Relaxed structures: In0.75Ga0.25As0.5P0.5/In0.75Al0.25As0.375P0.625 on InP(001)

Each layer is strained to the substrate's lattice, and an alloy is one quasirandom cell.

A superlattice of the two layers (Al7As23Ga6In35P25), relaxed in r2SCAN:
96
Lattice="8.3226 0 0 0 8.3226 0 0 0 35.0173" pbc="T T T"
Ga 4.176 0.044 0.649
In 8.29 0.059 0.735
In 4.197 4.128 0.728
In 8.26 4.099 0.847
As 2.198 0.017 2.119
As 6.106 0.134 2.208
P 6.187 4.03 2.314
As 2.107 4.158 2.262
In 6.201 6.218 3.639
Ga 6.17 2.116 3.728
In 2.118 6.285 3.729
In 2.142 2.053 3.763
P 8.205 2.083 5.005
P 8.297 6.243 5.075
P 4.268 2.094 5.225
As 4.19 6.238 5.314
In 8.251 0.019 6.485
In 8.303 4.145 6.528
Ga 4.236 0.076 6.556
Ga 4.188 4.094 6.606
As 2.165 0.029 7.889
P 6.154 0.02 7.927
P 2.182 4.134 7.922
P 6.146 4.146 7.958
In 6.222 2.062 9.432
In 2.153 6.218 9.424
In 6.178 6.264 9.387
In 2.096 2.106 9.471
P 8.305 2.079 10.873
As 8.304 6.239 10.893
As 4.176 1.987 11.06
As 4.193 6.343 11.087
In 8.307 0.058 12.413
In 8.241 4.097 12.398
Ga 4.184 0.023 12.538
In 4.238 4.149 12.522
As 2.145 0.018 13.921
As 2.04 4.154 13.889
As 6.189 0.106 14.002
P 6.28 4.061 14.02
Ga 6.246 2.152 15.441
In 2.032 6.214 15.447
In 6.29 6.191 15.432
In 2.084 2.122 15.485
P 4.283 2.206 16.828
P 8.209 2.18 16.843
As 4.161 6.127 16.944
P 0.001 6.139 16.974
In 4.18 0.08 18.25
In 8.309 0.035 18.265
Al 4.22 4.083 18.296
Al 8.271 4.12 18.269
As 2.087 4.018 19.624
P 6.243 4.146 19.59
As 2.094 0.117 19.806
As 6.235 8.306 19.803
Al 2.127 2.115 21.215
In 6.21 2.162 21.198
In 6.2 6.129 21.218
In 2.126 6.188 21.158
As 0.1 2.101 22.608
P 4.068 2.103 22.605
As 0.023 6.215 22.71
P 4.14 6.211 22.714
In 4.158 0.027 24.132
In 8.32 0.032 24.21
In 0.041 4.121 24.242
In 4.118 4.123 24.167
P 6.224 4.149 25.595
P 6.222 0.004 25.655
P 2.099 4.05 25.718
As 2.097 0.101 25.786
In 6.237 2.112 27.1
In 2.084 6.155 27.144
In 6.238 6.202 27.102
Al 2.087 2.171 27.155
P 0.092 2.209 28.498
P 4.07 2.205 28.489
P 4.164 6.127 28.594
P 8.322 6.122 28.607
In 0.058 0.034 29.881
In 4.107 0.031 29.857
Al 4.182 4.136 29.904
Al 8.309 4.133 29.942
P 6.218 4.138 31.184
As 6.233 0.008 31.32
As 2.116 4.072 31.32
As 2.095 0.081 31.501
In 6.175 2.141 32.782
In 6.18 6.171 32.762
Al 2.153 2.119 32.85
In 2.136 6.193 32.907
As 0.08 2.129 34.172
P 4.082 2.022 34.266
As 8.266 6.198 34.329
P 4.213 6.315 34.389
